Relaxed structures from a DFT study of an adlayer of atomic Nb on Si-terminated NbSi2(10-12)

They can include metastable forms and reference structures, such as a clean host or a free molecule. Learned potentials proposed many of the starting structures, and made any amorphous part.

A slab (Nb43Si60), relaxed in rev-vdW-DF2 with the first 45 atoms held:
103
Lattice="14.3393 0 0 -4.658 10.7008 0 0 0 25" pbc="T T F"
Si 10.837 1.617 6
Si 6.56 2.243 6.037
Si -0.275 5.184 6
Si 9.787 5.81 6.037
Si 2.952 8.751 6
Si -1.325 9.377 6.037
Si 13.782 0.504 6.487
Si 2.67 4.071 6.487
Si 5.897 7.638 6.487
Nb 8.364 0.541 6.881
Si 4.105 1.081 6.863
Nb 11.592 4.108 6.881
Si 7.332 4.648 6.863
Nb 0.479 7.674 6.881
Si 10.559 8.215 6.863
Nb 0.284 2.986 7.313
Nb 3.511 6.553 7.313
Nb 6.738 10.12 7.313
Nb 1.702 0.082 7.744
Nb 4.929 3.648 7.744
Nb 8.156 7.215 7.744
Si 9.119 3.031 7.763
Si -1.993 6.598 7.763
Si 1.234 10.165 7.763
Si 12.238 1.901 8.138
Si 1.126 5.468 8.138
Si 4.353 9.035 8.138
Si 6.803 2.023 8.588
Si 2.526 2.649 8.626
Si 10.03 5.59 8.588
Si 5.753 6.216 8.626
Si -1.082 9.157 8.588
Si 8.981 9.783 8.626
Si 9.748 0.911 9.076
Si -1.364 4.478 9.076
Si 1.863 8.045 9.076
Nb 4.331 0.947 9.47
Si 0.071 1.487 9.451
Nb 7.558 4.514 9.47
Si 3.298 5.054 9.451
Nb 10.785 8.081 9.47
Si 6.525 8.621 9.451
Nb 10.589 3.393 9.901
Nb -0.523 6.96 9.901
Nb 2.704 10.526 9.901
Nb 11.993 0.461 10.337
Nb 0.883 4.032 10.31
Nb 4.12 7.583 10.318
Si -2.78 10.538 10.349
Si 5.102 3.429 10.376
Si 8.323 6.999 10.357
Si 0.324 9.453 10.721
Si 8.185 2.299 10.77
Si 11.413 5.873 10.757
Si 2.797 2.425 11.155
Si 12.841 3.031 11.172
Si 6.007 5.973 11.193
Si 1.748 6.57 11.189
Si 9.227 9.554 11.163
Si 4.949 10.17 11.204
Si 9.002 4.825 11.673
Si -2.188 8.447 11.736
Si 5.701 1.356 11.771
Nb 0.325 1.374 11.948
Si 10.325 1.834 12.028
Nb 3.509 4.872 12.009
Si -0.77 5.474 12.037
Nb 6.764 8.525 12.027
Si 2.521 8.953 12.027
Nb 3.318 0.244 12.504
Nb 6.634 3.812 12.511
Nb 9.712 7.381 12.571
Nb 0.144 7.899 12.798
Nb 8.009 0.73 12.908
Si 0.964 3.847 12.891
Nb 11.305 4.325 12.893
Si 4.328 7.259 12.937
Si 12.29 0.383 13.045
Si 7.126 6.369 13.408
Si -4.17 9.905 13.441
Si 3.423 2.624 13.61
Si 1.961 6.391 13.942
Si 0.767 10.159 13.924
Si 13.095 2.707 13.969
Si 5.339 10.014 14.077
Nb 9.148 5.084 14.256
Nb -2.053 8.825 14.407
Nb 7.88 8.83 14.45
Nb 1.093 1.548 14.507
Nb 10.601 1.899 14.511
Si 8.195 2.787 14.512
Nb -0.526 5.503 14.539
Si 11.41 6.424 14.461
Nb 5.727 1.966 14.584
Nb 4.54 4.956 14.583
Nb 2.897 8.782 14.605
Nb 2.025 4.134 15.11
Nb 5.586 7.646 15.097
Nb 6.743 4.745 15.435
Nb 3.585 0.489 15.508
Nb 0.313 8.142 15.641
Nb 8.097 0.514 15.672
Nb 1.184 10.386 16.511

A slab (Nb43Si60), relaxed in rev-vdW-DF2 with the first 45 atoms held:
103
Lattice="14.3393 0 0 -4.658 10.7008 0 0 0 25" pbc="T T F"
Si 10.837 1.617 6
Si 6.56 2.243 6.037
Si -0.275 5.184 6
Si 9.787 5.81 6.037
Si 2.952 8.751 6
Si -1.325 9.377 6.037
Si 13.782 0.504 6.487
Si 2.67 4.071 6.487
Si 5.897 7.638 6.487
Nb 8.364 0.541 6.881
Si 4.105 1.081 6.863
Nb 11.592 4.108 6.881
Si 7.332 4.648 6.863
Nb 0.479 7.674 6.881
Si 10.559 8.215 6.863
Nb 0.284 2.986 7.313
Nb 3.511 6.553 7.313
Nb 6.738 10.12 7.313
Nb 1.702 0.082 7.744
Nb 4.929 3.648 7.744
Nb 8.156 7.215 7.744
Si 9.119 3.031 7.763
Si -1.993 6.598 7.763
Si 1.234 10.165 7.763
Si 12.238 1.901 8.138
Si 1.126 5.468 8.138
Si 4.353 9.035 8.138
Si 6.803 2.023 8.588
Si 2.526 2.649 8.626
Si 10.03 5.59 8.588
Si 5.753 6.216 8.626
Si -1.082 9.157 8.588
Si 8.981 9.783 8.626
Si 9.748 0.911 9.076
Si -1.364 4.478 9.076
Si 1.863 8.045 9.076
Nb 4.331 0.947 9.47
Si 0.071 1.487 9.451
Nb 7.558 4.514 9.47
Si 3.298 5.054 9.451
Nb 10.785 8.081 9.47
Si 6.525 8.621 9.451
Nb 10.589 3.393 9.901
Nb -0.523 6.96 9.901
Nb 2.704 10.526 9.901
Nb 11.992 0.465 10.336
Nb 0.884 4.033 10.322
Nb 4.125 7.589 10.3
Si -2.779 10.533 10.348
Si 5.104 3.43 10.374
Si 8.327 6.998 10.359
Si 0.325 9.441 10.726
Si 8.181 2.307 10.777
Si 11.411 5.872 10.76
Si 2.789 2.418 11.143
Si 12.84 3.037 11.176
Si 6.01 5.976 11.185
Si 1.749 6.574 11.168
Si 9.228 9.557 11.166
Si 4.95 10.184 11.212
Si 8.986 4.819 11.679
Si -2.165 8.426 11.731
Si 5.704 1.351 11.766
Nb 0.322 1.378 11.943
Si 10.318 1.84 12.027
Nb 3.517 4.897 11.997
Si -0.771 5.46 12.043
Nb 6.769 8.529 12.024
Si 2.521 8.949 12.04
Nb 3.321 0.227 12.5
Nb 6.591 3.825 12.555
Nb 9.723 7.382 12.577
Nb 0.171 7.861 12.822
Nb 7.993 0.739 12.913
Si 0.982 3.862 12.931
Nb 11.296 4.328 12.902
Si 4.361 7.364 12.878
Si 12.286 0.399 13.038
Si 7.138 6.369 13.392
Si -4.111 9.915 13.427
Si 3.544 2.645 13.493
Si 0.777 10.157 13.927
Si 13.113 2.713 13.97
Si 5.333 10.026 14.042
Si 1.914 6.333 14.137
Nb 9.129 5.065 14.263
Nb -2.029 8.781 14.394
Nb 7.952 8.838 14.424
Nb 1.155 1.568 14.492
Nb 10.6 1.916 14.509
Nb 4.424 5.259 14.532
Nb -0.566 5.513 14.544
Si 11.361 6.409 14.522
Nb 5.735 1.965 14.637
Si 8.18 2.781 14.561
Nb 2.883 8.753 14.619
Nb 5.662 7.676 15.068
Nb 2.158 3.903 15.152
Nb 6.717 4.769 15.414
Nb 3.595 0.497 15.493
Nb 8.112 0.491 15.673
Nb 0.3 8.15 15.681
Nb 1.179 10.392 16.519

A slab (Nb43Si60), relaxed in rev-vdW-DF2 with the first 45 atoms held:
103
Lattice="14.3393 0 0 -4.658 10.7008 0 0 0 25" pbc="T T F"
Si 10.837 1.617 6
Si 6.56 2.243 6.037
Si -0.275 5.184 6
Si 9.787 5.81 6.037
Si 2.952 8.751 6
Si -1.325 9.377 6.037
Si 13.782 0.504 6.487
Si 2.67 4.071 6.487
Si 5.897 7.638 6.487
Nb 8.364 0.541 6.881
Si 4.105 1.081 6.863
Nb 11.592 4.108 6.881
Si 7.332 4.648 6.863
Nb 0.479 7.674 6.881
Si 10.559 8.215 6.863
Nb 0.284 2.986 7.313
Nb 3.511 6.553 7.313
Nb 6.738 10.12 7.313
Nb 1.702 0.082 7.744
Nb 4.929 3.648 7.744
Nb 8.156 7.215 7.744
Si 9.119 3.031 7.763
Si -1.993 6.598 7.763
Si 1.234 10.165 7.763
Si 12.238 1.901 8.138
Si 1.126 5.468 8.138
Si 4.353 9.035 8.138
Si 6.803 2.023 8.588
Si 2.526 2.649 8.626
Si 10.03 5.59 8.588
Si 5.753 6.216 8.626
Si -1.082 9.157 8.588
Si 8.981 9.783 8.626
Si 9.748 0.911 9.076
Si -1.364 4.478 9.076
Si 1.863 8.045 9.076
Nb 4.331 0.947 9.47
Si 0.071 1.487 9.451
Nb 7.558 4.514 9.47
Si 3.298 5.054 9.451
Nb 10.785 8.081 9.47
Si 6.525 8.621 9.451
Nb 10.589 3.393 9.901
Nb -0.523 6.96 9.901
Nb 2.704 10.526 9.901
Nb 11.99 0.467 10.341
Nb 0.884 4.022 10.343
Nb 4.116 7.588 10.304
Si 5.114 3.417 10.367
Si 8.326 6.987 10.37
Si -2.785 10.539 10.352
Si 11.411 5.893 10.749
Si 0.322 9.445 10.717
Si 8.172 2.298 10.776
Si 2.797 2.423 11.155
Si 12.859 3.031 11.172
Si 6.012 5.971 11.188
Si 1.748 6.569 11.181
Si 9.21 9.538 11.156
Si 4.945 10.176 11.21
Si 8.977 4.8 11.694
Si -2.196 8.437 11.727
Si 5.689 1.357 11.776
Nb 0.326 1.369 11.983
Si 10.32 1.874 12.047
Nb 3.53 4.873 11.97
Si -0.772 5.454 12.014
Nb 6.726 8.499 12.036
Si 2.514 8.945 12.04
Nb 3.31 0.259 12.494
Nb 6.612 3.822 12.536
Nb 9.718 7.358 12.6
Nb 0.14 7.9 12.8
Nb 7.996 0.731 12.915
Nb 11.311 4.359 12.854
Si 4.314 7.274 12.89
Si 12.237 0.359 13.012
Si 1.129 3.879 13.083
Si 7.212 6.362 13.395
Si 10.041 9.843 13.451
Si 3.262 2.663 13.694
Si 13.127 2.67 13.949
Si 1.877 6.264 13.944
Si 0.777 10.169 13.913
Si 5.275 9.945 14.142
Nb 9.167 4.991 14.328
Nb -2.098 8.816 14.351
Nb 1.14 1.353 14.48
Nb 5.624 1.973 14.533
Nb -0.637 5.474 14.535
Nb 7.771 8.861 14.476
Nb 10.578 1.911 14.562
Si 8.098 2.75 14.61
Nb 4.234 5.088 14.576
Si 11.267 6.446 14.646
Nb 2.829 8.696 14.626
Nb 5.53 7.514 15.068
Nb 6.522 4.737 15.332
Nb 3.54 0.438 15.502
Nb 11.724 4.072 15.631
Nb 0.234 8.159 15.637
Nb 8.045 0.437 15.654
Nb 1.12 10.368 16.511

A slab (Nb45Si60), relaxed in rev-vdW-DF2 with the first 45 atoms held:
105
Lattice="14.3393 0 0 -4.658 10.7008 0 0 0 25" pbc="T T F"
Si 10.837 1.617 6
Si 6.56 2.243 6.037
Si -0.275 5.184 6
Si 9.787 5.81 6.037
Si 2.952 8.751 6
Si -1.325 9.377 6.037
Si 13.782 0.504 6.487
Si 2.67 4.071 6.487
Si 5.897 7.638 6.487
Nb 8.364 0.541 6.881
Si 4.105 1.081 6.863
Nb 11.592 4.108 6.881
Si 7.332 4.648 6.863
Nb 0.479 7.674 6.881
Si 10.559 8.215 6.863
Nb 0.284 2.986 7.313
Nb 3.511 6.553 7.313
Nb 6.738 10.12 7.313
Nb 1.702 0.082 7.744
Nb 4.929 3.648 7.744
Nb 8.156 7.215 7.744
Si 9.119 3.031 7.763
Si -1.993 6.598 7.763
Si 1.234 10.165 7.763
Si 12.238 1.901 8.138
Si 1.126 5.468 8.138
Si 4.353 9.035 8.138
Si 6.803 2.023 8.588
Si 2.526 2.649 8.626
Si 10.03 5.59 8.588
Si 5.753 6.216 8.626
Si -1.082 9.157 8.588
Si 8.981 9.783 8.626
Si 9.748 0.911 9.076
Si -1.364 4.478 9.076
Si 1.863 8.045 9.076
Nb 4.331 0.947 9.47
Si 0.071 1.487 9.451
Nb 7.558 4.514 9.47
Si 3.298 5.054 9.451
Nb 10.785 8.081 9.47
Si 6.525 8.621 9.451
Nb 10.589 3.393 9.901
Nb -0.523 6.96 9.901
Nb 2.704 10.526 9.901
Nb 11.984 0.482 10.322
Si 5.116 3.396 10.345
Nb 0.876 4.068 10.335
Nb 4.14 7.604 10.314
Si 8.322 7.001 10.357
Si -2.781 10.557 10.378
Si 8.149 2.289 10.734
Si 11.395 5.867 10.695
Si 0.313 9.434 10.75
Si 6.03 5.988 11.145
Si 9.25 9.579 11.133
Si 2.754 2.442 11.18
Si 12.888 3.037 11.201
Si 1.76 6.596 11.153
Si 4.97 10.147 11.233
Si 8.977 4.797 11.649
Si 5.634 1.355 11.739
Si -2.151 8.45 11.691
Nb 3.613 4.878 11.93
Si 10.249 1.955 12.041
Si -0.849 5.493 11.966
Nb 0.356 1.353 12.076
Si 2.489 8.939 12.059
Nb 6.826 8.513 12.162
Nb 3.309 0.245 12.54
Nb 6.611 3.785 12.495
Nb 9.834 7.276 12.47
Si 12.167 0.533 12.879
Nb 7.913 0.778 12.882
Nb 11.267 4.401 12.882
Si 4.332 7.344 12.883
Nb 0.154 7.881 12.864
Si 1.226 4.798 13.012
Si 6.882 6.205 13.403
Si 9.383 9.58 13.57
Si 5.068 9.941 13.84
Si 2.799 2.58 13.867
Si 13.151 2.572 13.97
Si 0.792 10.229 13.985
Nb -2.444 8.753 14.243
Nb 9.018 4.805 14.263
Nb 5.356 2.132 14.356
Nb 4.12 5.229 14.492
Nb -0.908 5.859 14.522
Nb 10.487 1.877 14.555
Nb 0.958 0.764 14.682
Nb 2.738 8.582 14.653
Si 7.898 2.644 14.774
Nb 8.412 7.578 14.909
Si 10.895 6.443 14.979
Nb 5.586 7.767 15.1
Nb 7.252 10.052 15.112
Nb 0.84 3.638 15.197
Si 1.679 6.199 15.262
Nb 3.352 0.376 15.488
Nb 6.451 4.736 15.452
Nb 7.986 0.268 15.577
Nb 11.894 4.048 15.61
Nb 0.024 8.267 15.746
Nb 0.945 10.379 16.557

A slab (Nb45Si60), relaxed in rev-vdW-DF2 with the first 45 atoms held:
105
Lattice="14.3393 0 0 -4.658 10.7008 0 0 0 25" pbc="T T F"
Si 10.837 1.617 6
Si 6.56 2.243 6.037
Si -0.275 5.184 6
Si 9.787 5.81 6.037
Si 2.952 8.751 6
Si -1.325 9.377 6.037
Si 13.782 0.504 6.487
Si 2.67 4.071 6.487
Si 5.897 7.638 6.487
Nb 8.364 0.541 6.881
Si 4.105 1.081 6.863
Nb 11.592 4.108 6.881
Si 7.332 4.648 6.863
Nb 0.479 7.674 6.881
Si 10.559 8.215 6.863
Nb 0.284 2.986 7.313
Nb 3.511 6.553 7.313
Nb 6.738 10.12 7.313
Nb 1.702 0.082 7.744
Nb 4.929 3.648 7.744
Nb 8.156 7.215 7.744
Si 9.119 3.031 7.763
Si -1.993 6.598 7.763
Si 1.234 10.165 7.763
Si 12.238 1.901 8.138
Si 1.126 5.468 8.138
Si 4.353 9.035 8.138
Si 6.803 2.023 8.588
Si 2.526 2.649 8.626
Si 10.03 5.59 8.588
Si 5.753 6.216 8.626
Si -1.082 9.157 8.588
Si 8.981 9.783 8.626
Si 9.748 0.911 9.076
Si -1.364 4.478 9.076
Si 1.863 8.045 9.076
Nb 4.331 0.947 9.47
Si 0.071 1.487 9.451
Nb 7.558 4.514 9.47
Si 3.298 5.054 9.451
Nb 10.785 8.081 9.47
Si 6.525 8.621 9.451
Nb 10.589 3.393 9.901
Nb -0.523 6.96 9.901
Nb 2.704 10.526 9.901
Nb 11.996 0.467 10.35
Nb 0.885 4.025 10.322
Nb 4.131 7.592 10.297
Si 5.109 3.427 10.372
Si 8.332 6.983 10.354
Si -2.778 10.54 10.364
Si 11.415 5.873 10.734
Si 0.324 9.439 10.727
Si 8.165 2.305 10.786
Si 1.742 6.581 11.143
Si 2.759 2.406 11.19
Si 12.835 3.022 11.177
Si 6.023 5.967 11.187
Si 9.245 9.545 11.179
Si 4.946 10.19 11.22
Si 8.945 4.791 11.695
Si -2.147 8.406 11.714
Si 5.692 1.351 11.766
Nb 0.279 1.348 12
Si 10.321 1.887 12.046
Nb 3.535 4.954 11.985
Si -0.777 5.442 12.017
Nb 6.787 8.497 12.038
Si 2.522 8.964 12.054
Nb 3.354 0.193 12.542
Nb 9.789 7.327 12.534
Nb 6.521 3.812 12.619
Si 4.422 7.421 12.847
Nb 0.184 7.851 12.803
Nb 7.937 0.771 12.914
Si 1.015 3.862 12.929
Nb 11.279 4.338 12.858
Si 12.177 0.221 12.999
Si 3.856 2.846 13.394
Si 7.071 6.316 13.418
Si -3.984 9.897 13.43
Si 5.268 10.028 13.828
Si -1.046 2.773 13.925
Si 0.766 10.036 14.034
Si 1.893 6.276 14.063
Nb 9.096 4.957 14.306
Nb 1.697 1.508 14.351
Nb 8.323 8.47 14.43
Nb -1.946 8.676 14.399
Nb 10.582 1.893 14.565
Nb -0.615 5.44 14.552
Nb 4.413 5.459 14.585
Nb 2.915 8.616 14.641
Si 11.204 6.4 14.744
Nb 5.652 1.776 14.769
Si 8.041 2.708 14.778
Nb 13.534 0.54 15.078
Nb 2.268 3.962 15.121
Nb 5.719 7.879 15.065
Nb 6.701 4.816 15.481
Nb 8.205 0.329 15.64
Nb 11.755 3.969 15.604
Nb 0.371 7.966 15.721
Nb 3.696 0.111 15.829
Nb 1.292 10.153 16.658

A slab (Nb49Si60), relaxed in rev-vdW-DF2 with the first 45 atoms held:
109
Lattice="14.3393 0 0 -4.658 10.7008 0 0 0 25" pbc="T T F"
Si 10.837 1.617 6
Si 6.56 2.243 6.037
Si -0.275 5.184 6
Si 9.787 5.81 6.037
Si 2.952 8.751 6
Si -1.325 9.377 6.037
Si 13.782 0.504 6.487
Si 2.67 4.071 6.487
Si 5.897 7.638 6.487
Nb 8.364 0.541 6.881
Si 4.105 1.081 6.863
Nb 11.592 4.108 6.881
Si 7.332 4.648 6.863
Nb 0.479 7.674 6.881
Si 10.559 8.215 6.863
Nb 0.284 2.986 7.313
Nb 3.511 6.553 7.313
Nb 6.738 10.12 7.313
Nb 1.702 0.082 7.744
Nb 4.929 3.648 7.744
Nb 8.156 7.215 7.744
Si 9.119 3.031 7.763
Si -1.993 6.598 7.763
Si 1.234 10.165 7.763
Si 12.238 1.901 8.138
Si 1.126 5.468 8.138
Si 4.353 9.035 8.138
Si 6.803 2.023 8.588
Si 2.526 2.649 8.626
Si 10.03 5.59 8.588
Si 5.753 6.216 8.626
Si -1.082 9.157 8.588
Si 8.981 9.783 8.626
Si 9.748 0.911 9.076
Si -1.364 4.478 9.076
Si 1.863 8.045 9.076
Nb 4.331 0.947 9.47
Si 0.071 1.487 9.451
Nb 7.558 4.514 9.47
Si 3.298 5.054 9.451
Nb 10.785 8.081 9.47
Si 6.525 8.621 9.451
Nb 10.589 3.393 9.901
Nb -0.523 6.96 9.901
Nb 2.704 10.526 9.901
Nb 12.002 0.454 10.317
Nb 0.887 4.017 10.323
Nb 4.111 7.585 10.319
Si 5.069 3.42 10.381
Si 8.291 6.986 10.38
Si -2.818 10.554 10.382
Si 8.216 2.299 10.747
Si 0.321 9.428 10.746
Si 11.429 5.873 10.75
Si 12.845 3.011 11.149
Si 1.741 6.564 11.141
Si 4.965 10.138 11.101
Si 2.766 2.401 11.196
Si 5.982 5.955 11.156
Si 9.217 9.538 11.2
Si 5.793 1.282 11.67
Si 8.986 4.884 11.705
Si -2.123 8.451 11.725
Nb 0.224 1.299 12.022
Si 10.418 1.908 12.042
Nb 3.463 4.864 12.034
Si -0.709 5.439 12.043
Nb 6.656 8.441 12.007
Si 2.509 9.011 12.028
Nb 3.388 0.241 12.478
Nb 6.55 3.81 12.542
Nb 9.829 7.374 12.475
Nb 8.181 0.715 12.845
Nb 0.248 7.852 12.843
Si 12.053 0.216 12.922
Si 0.95 3.76 12.939
Nb 11.353 4.324 12.858
Si 4.148 7.294 12.939
Si 3.572 2.645 13.627
Si 6.699 6.242 13.565
Si 9.979 9.761 13.658
Si 8.357 2.865 14.174
Si -2.784 6.467 14.166
Si 0.419 9.956 14.182
Nb 5.943 1.641 14.296
Nb 9.043 5.327 14.434
Nb -2.002 8.905 14.441
Nb 1.33 1.338 14.48
Nb 7.751 8.49 14.477
Nb 10.729 2.081 14.607
Nb 4.613 4.91 14.579
Nb -0.377 5.644 14.605
Nb 2.808 9.187 14.582
Si 2.305 6.494 14.714
Si 5.571 10.113 14.67
Si -0.899 2.957 14.751
Nb 13.021 0.441 15.207
Nb 1.953 3.975 15.218
Nb 5.074 7.614 15.273
Nb 3.604 0.741 15.62
Nb 9.98 7.83 15.663
Nb 11.518 4.505 15.842
Nb 8.318 0.868 15.86
Nb 0.347 8.035 15.886
Nb 6.664 3.583 15.981
Nb 7.175 6.268 16.133
Nb 9.042 3.564 16.625
Nb -2.037 7.015 16.618
Nb 1.278 10.658 16.582

A slab (Nb49Si60), relaxed in rev-vdW-DF2 with the first 45 atoms held:
109
Lattice="14.3393 0 0 -4.658 10.7008 0 0 0 25" pbc="T T F"
Si 10.837 1.617 6
Si 6.56 2.243 6.037
Si -0.275 5.184 6
Si 9.787 5.81 6.037
Si 2.952 8.751 6
Si -1.325 9.377 6.037
Si 13.782 0.504 6.487
Si 2.67 4.071 6.487
Si 5.897 7.638 6.487
Nb 8.364 0.541 6.881
Si 4.105 1.081 6.863
Nb 11.592 4.108 6.881
Si 7.332 4.648 6.863
Nb 0.479 7.674 6.881
Si 10.559 8.215 6.863
Nb 0.284 2.986 7.313
Nb 3.511 6.553 7.313
Nb 6.738 10.12 7.313
Nb 1.702 0.082 7.744
Nb 4.929 3.648 7.744
Nb 8.156 7.215 7.744
Si 9.119 3.031 7.763
Si -1.993 6.598 7.763
Si 1.234 10.165 7.763
Si 12.238 1.901 8.138
Si 1.126 5.468 8.138
Si 4.353 9.035 8.138
Si 6.803 2.023 8.588
Si 2.526 2.649 8.626
Si 10.03 5.59 8.588
Si 5.753 6.216 8.626
Si -1.082 9.157 8.588
Si 8.981 9.783 8.626
Si 9.748 0.911 9.076
Si -1.364 4.478 9.076
Si 1.863 8.045 9.076
Nb 4.331 0.947 9.47
Si 0.071 1.487 9.451
Nb 7.558 4.514 9.47
Si 3.298 5.054 9.451
Nb 10.785 8.081 9.47
Si 6.525 8.621 9.451
Nb 10.589 3.393 9.901
Nb -0.523 6.96 9.901
Nb 2.704 10.526 9.901
Nb 12.019 0.451 10.291
Nb 0.899 4.049 10.347
Nb 4.083 7.592 10.291
Si 5.096 3.43 10.381
Si 8.319 6.975 10.361
Si -2.78 10.568 10.391
Si 8.226 2.309 10.7
Si 0.268 9.459 10.726
Si 11.4 5.852 10.766
Si 5.994 5.971 11.141
Si 4.989 10.137 11.104
Si 2.789 2.442 11.205
Si 12.846 3.024 11.191
Si 1.736 6.568 11.213
Si 9.251 9.539 11.187
Si 5.751 1.267 11.682
Si 8.943 4.892 11.69
Si -2.189 8.441 11.715
Nb 6.724 8.428 11.945
Nb 0.315 1.351 12.032
Si 10.45 1.791 12.022
Si 2.38 9.075 11.997
Si -0.82 5.461 12.087
Nb 3.586 4.964 12.175
Nb 9.809 7.358 12.506
Nb 3.329 0.253 12.6
Nb 6.575 3.79 12.563
Nb 8.122 0.763 12.756
Si 4.266 7.644 12.841
Nb 0.102 7.974 12.814
Si 12.277 0.177 12.856
Si 1.01 3.891 12.95
Nb 11.2 4.248 12.899
Si 3.784 2.696 13.463
Si -4.13 9.839 13.528
Si 6.128 6.31 13.664
Si 5.181 9.809 13.849
Si 8.809 2.956 13.933
Si 1.787 6.431 13.855
Nb 6.03 1.484 14.324
Nb 8.514 5.545 14.309
Si 11.147 6.218 14.421
Nb 1.294 1.777 14.533
Nb -2.077 8.556 14.465
Nb 7.565 8.704 14.498
Nb 10.827 1.462 14.607
Si 13.023 2.916 14.639
Nb 2.672 9.056 14.573
Si 0.133 9.884 14.584
Nb -0.652 5.475 14.65
Nb 5.222 4.19 15.063
Nb 2.399 4.292 15.106
Nb 13.36 0.38 15.193
Nb 3.944 6.596 15.204
Nb 3.659 1.258 15.641
Nb 10.645 4.011 15.668
Nb 9.742 7.969 15.65
Nb 8.45 0.803 15.771
Nb 0.478 7.676 15.892
Nb 7.658 3.674 16.075
Nb 6.718 6.681 16.217
Nb 5.207 8.958 16.256
Nb -2.078 6.883 16.574
Nb 1.513 10.69 16.602

A slab (Nb49Si60), relaxed in rev-vdW-DF2 with the first 45 atoms held:
109
Lattice="14.3393 0 0 -4.658 10.7008 0 0 0 25" pbc="T T F"
Si 10.837 1.617 6
Si 6.56 2.243 6.037
Si -0.275 5.184 6
Si 9.787 5.81 6.037
Si 2.952 8.751 6
Si -1.325 9.377 6.037
Si 13.782 0.504 6.487
Si 2.67 4.071 6.487
Si 5.897 7.638 6.487
Nb 8.364 0.541 6.881
Si 4.105 1.081 6.863
Nb 11.592 4.108 6.881
Si 7.332 4.648 6.863
Nb 0.479 7.674 6.881
Si 10.559 8.215 6.863
Nb 0.284 2.986 7.313
Nb 3.511 6.553 7.313
Nb 6.738 10.12 7.313
Nb 1.702 0.082 7.744
Nb 4.929 3.648 7.744
Nb 8.156 7.215 7.744
Si 9.119 3.031 7.763
Si -1.993 6.598 7.763
Si 1.234 10.165 7.763
Si 12.238 1.901 8.138
Si 1.126 5.468 8.138
Si 4.353 9.035 8.138
Si 6.803 2.023 8.588
Si 2.526 2.649 8.626
Si 10.03 5.59 8.588
Si 5.753 6.216 8.626
Si -1.082 9.157 8.588
Si 8.981 9.783 8.626
Si 9.748 0.911 9.076
Si -1.364 4.478 9.076
Si 1.863 8.045 9.076
Nb 4.331 0.947 9.47
Si 0.071 1.487 9.451
Nb 7.558 4.514 9.47
Si 3.298 5.054 9.451
Nb 10.785 8.081 9.47
Si 6.525 8.621 9.451
Nb 10.589 3.393 9.901
Nb -0.523 6.96 9.901
Nb 2.704 10.526 9.901
Nb 12.005 0.452 10.308
Nb 0.879 4.021 10.323
Nb 4.12 7.586 10.322
Si 5.076 3.427 10.381
Si 8.322 6.973 10.384
Si -2.813 10.553 10.362
Si 8.213 2.326 10.732
Si 0.313 9.432 10.733
Si 11.413 5.872 10.781
Si 1.745 6.558 11.139
Si 4.978 10.146 11.146
Si 2.771 2.42 11.198
Si 12.828 3.038 11.179
Si 5.991 5.959 11.166
Si 9.218 9.521 11.165
Si 5.74 1.312 11.692
Si -2.127 8.424 11.714
Si 8.974 4.894 11.776
Nb 0.254 1.337 11.998
Si 10.416 1.871 12.008
Nb 3.489 4.869 12.031
Si -0.752 5.442 12.05
Nb 6.707 8.443 11.982
Si 2.49 8.988 12.001
Nb 3.335 0.255 12.473
Nb 9.853 7.364 12.5
Nb 6.537 3.817 12.564
Nb 8.081 0.744 12.777
Nb 0.231 7.849 12.83
Si 12.201 0.169 12.923
Si 0.992 3.833 12.923
Nb 11.323 4.329 12.948
Si 4.13 7.285 12.951
Si -4.239 9.808 13.46
Si 3.656 2.673 13.649
Si 6.71 6.249 13.594
Si 5.307 9.979 13.929
Si 8.475 2.88 14.122
Si 0.461 10.019 14.069
Nb 6.009 1.681 14.415
Nb -1.964 8.877 14.383
Nb 1.4 1.357 14.463
Si -0.884 2.943 14.491
Si 11.443 6.481 14.511
Nb 7.75 8.528 14.501
Nb 2.777 9.14 14.54
Nb 10.827 1.787 14.566
Nb 4.61 4.988 14.631
Nb 9.057 5.396 14.553
Nb -0.438 5.65 14.588
Si 2.197 6.536 14.752
Nb 1.993 3.998 15.189
Nb 13.256 0.415 15.311
Nb 5.042 7.741 15.309
Nb 3.632 0.672 15.624
Nb 10.008 8.342 15.605
Nb 8.442 0.771 15.787
Nb 11.536 4.257 15.774
Nb 6.816 3.77 15.888
Nb 0.264 8.164 15.866
Nb 7.168 6.402 16.179
Nb 6.348 10.199 16.326
Nb 9.306 3.228 16.591
Nb 1.247 10.489 16.552
